Relaxed structures: RuB

Biaxial strain was applied to RuB in the (11-20) plane. Positive strain is tensile. The atoms and the rest of the lattice relaxed, so that the only stress is the imposed one.

RuB (P-6m2), relaxed in LAK (VASP):
{"group": "P-6m2", "cell": {"a": 2.887, "c": 2.867}, "sites": [["B", "1b", 0, 0, 0.5], ["Ru", "1e", "2/3", "1/3", 0]]}

RuB (P-6m2), relaxed in rev-vdW-DF2 (CP2K):
{"group": "P-6m2", "cell": {"a": 2.867, "c": 2.861}, "sites": [["B", "1b", 0, 0, 0.5], ["Ru", "1e", "2/3", "1/3", 0]]}

RuB (P-6m2), +1.2% biaxial strain in the (11-20) plane, relaxed in r2SCAN (our DFT code):
{"group": "Amm2", "cell": {"a": 2.879, "b": 2.836, "c": 5.007}, "sites": [["B", "2b", 0.5, 0, 0.6673], ["Ru", "2a", 0, 0, 0.9994]]}

RuB (P-6m2), +1.2% biaxial strain in the (11-20) plane, relaxed in PBEsol (our DFT code):
{"group": "Amm2", "cell": {"a": 2.874, "b": 2.819, "c": 4.978}, "sites": [["B", "2b", 0.5, 0, 0.6673], ["Ru", "2a", 0, 0, 0.9993]]}

RuB (P-6m2), +1.2% biaxial strain in the (11-20) plane, relaxed in LAK (VASP):
{"group": "Amm2", "cell": {"a": 2.901, "b": 2.866, "c": 5.06}, "sites": [["B", "2b", 0.5, 0, 0.6673], ["Ru", "2a", 0, 0, 0.9994]]}

RuB (P-6m2), +1.2% biaxial strain in the (11-20) plane, relaxed in HSE06 (our DFT code):
{"group": "Amm2", "cell": {"a": 2.868, "b": 2.815, "c": 4.968}, "sites": [["B", "2b", 0.5, 0, 0.6673], ["Ru", "2a", 0, 0, 0.9993]]}

RuB (P-6m2), +1.2% biaxial strain in the (11-20) plane, relaxed in rev-vdW-DF2 (CP2K):
{"group": "Amm2", "cell": {"a": 2.895, "b": 2.846, "c": 5.025}, "sites": [["B", "2b", 0.5, 0, 0.6673], ["Ru", "2a", 0, 0, 0.9994]]}

RuB (P-6m2), +2.4% biaxial strain in the (11-20) plane, relaxed in r2SCAN (our DFT code):
{"group": "Amm2", "cell": {"a": 2.913, "b": 2.818, "c": 5.066}, "sites": [["B", "2b", 0.5, 0, 0.6677], ["Ru", "2a", 0, 0, 0.999]]}

RuB (P-6m2), +2.4% biaxial strain in the (11-20) plane, relaxed in PBEsol (our DFT code):
{"group": "Amm2", "cell": {"a": 2.908, "b": 2.8, "c": 5.037}, "sites": [["B", "2b", 0.5, 0, 0.6678], ["Ru", "2a", 0, 0, 0.9988]]}

RuB (P-6m2), +2.4% biaxial strain in the (11-20) plane, relaxed in LAK (VASP):
{"group": "Amm2", "cell": {"a": 2.936, "b": 2.848, "c": 5.12}, "sites": [["B", "2b", 0.5, 0, 0.6677], ["Ru", "2a", 0, 0, 0.999]]}

RuB (P-6m2), +2.4% biaxial strain in the (11-20) plane, relaxed in HSE06 (our DFT code):
{"group": "Amm2", "cell": {"a": 2.902, "b": 2.797, "c": 5.027}, "sites": [["B", "2b", 0.5, 0, 0.6678], ["Ru", "2a", 0, 0, 0.9988]]}

RuB (P-6m2), +2.4% biaxial strain in the (11-20) plane, relaxed in rev-vdW-DF2 (CP2K):
{"group": "Amm2", "cell": {"a": 2.929, "b": 2.828, "c": 5.085}, "sites": [["B", "2b", 0.5, 0, 0.6678], ["Ru", "2a", 0, 0, 0.9989]]}

RuB (P-6m2), +3.6% biaxial strain in the (11-20) plane, relaxed in r2SCAN (our DFT code):
{"group": "Amm2", "cell": {"a": 2.947, "b": 2.802, "c": 5.126}, "sites": [["B", "2b", 0.5, 0, 0.6678], ["Ru", "2a", 0, 0, 0.9988]]}

RuB (P-6m2), +3.6% biaxial strain in the (11-20) plane, relaxed in PBEsol (our DFT code):
{"group": "Amm2", "cell": {"a": 2.942, "b": 2.783, "c": 5.096}, "sites": [["B", "2b", 0.5, 0, 0.6682], ["Ru", "2a", 0, 0, 0.9985]]}

RuB (P-6m2), +3.6% biaxial strain in the (11-20) plane, relaxed in optB88-vdW (VASP):
{"group": "Amm2", "cell": {"a": 2.965, "b": 2.818, "c": 5.158}, "sites": [["B", "2b", 0.5, 0, 0.6678], ["Ru", "2a", 0, 0, 0.9988]]}

RuB (P-6m2), +3.6% biaxial strain in the (11-20) plane, relaxed in LAK (VASP):
{"group": "Amm2", "cell": {"a": 2.97, "b": 2.832, "c": 5.18}, "sites": [["B", "2b", 0.5, 0, 0.6679], ["Ru", "2a", 0, 0, 0.9988]]}

RuB (P-6m2), +3.6% biaxial strain in the (11-20) plane, relaxed in HSE06 (our DFT code):
{"group": "Amm2", "cell": {"a": 2.936, "b": 2.781, "c": 5.086}, "sites": [["B", "2b", 0.5, 0, 0.6681], ["Ru", "2a", 0, 0, 0.9986]]}

RuB (P-6m2), +3.6% biaxial strain in the (11-20) plane, relaxed in rev-vdW-DF2 (CP2K):
{"group": "Amm2", "cell": {"a": 2.964, "b": 2.811, "c": 5.144}, "sites": [["B", "2b", 0.5, 0, 0.668], ["Ru", "2a", 0, 0, 0.9987]]}

RuB (P-6m2), +3.6% biaxial strain in the (11-20) plane, other dimensions held, relaxed in r2SCAN (our DFT code):
{"group": "Amm2", "cell": {"a": 2.947, "b": 2.857, "c": 5.126}, "sites": [["B", "2b", 0.5, 0, 0.6673], ["Ru", "2a", 0, 0, 0.9994]]}

RuB (P-6m2), +3.6% biaxial strain in the (11-20) plane, other dimensions held, relaxed in PBEsol (our DFT code):
{"group": "Amm2", "cell": {"a": 2.942, "b": 2.84, "c": 5.096}, "sites": [["B", "2b", 0.5, 0, 0.6675], ["Ru", "2a", 0, 0, 0.9992]]}

RuB (P-6m2), +3.6% biaxial strain in the (11-20) plane, other dimensions held, relaxed in LAK (VASP):
{"group": "Amm2", "cell": {"a": 2.97, "b": 2.887, "c": 5.18}, "sites": [["B", "2b", 0.5, 0, 0.6673], ["Ru", "2a", 0, 0, 0.9993]]}

RuB (P-6m2), +3.6% biaxial strain in the (11-20) plane, other dimensions held, relaxed in HSE06 (our DFT code):
{"group": "Amm2", "cell": {"a": 2.936, "b": 2.834, "c": 5.086}, "sites": [["B", "2b", 0.5, 0, 0.6675], ["Ru", "2a", 0, 0, 0.9992]]}

RuB (P-6m2), +3.6% biaxial strain in the (11-20) plane, other dimensions held, relaxed in rev-vdW-DF2 (CP2K):
{"group": "Amm2", "cell": {"a": 2.964, "b": 2.867, "c": 5.144}, "sites": [["B", "2b", 0.5, 0, 0.6674], ["Ru", "2a", 0, 0, 0.9993]]}
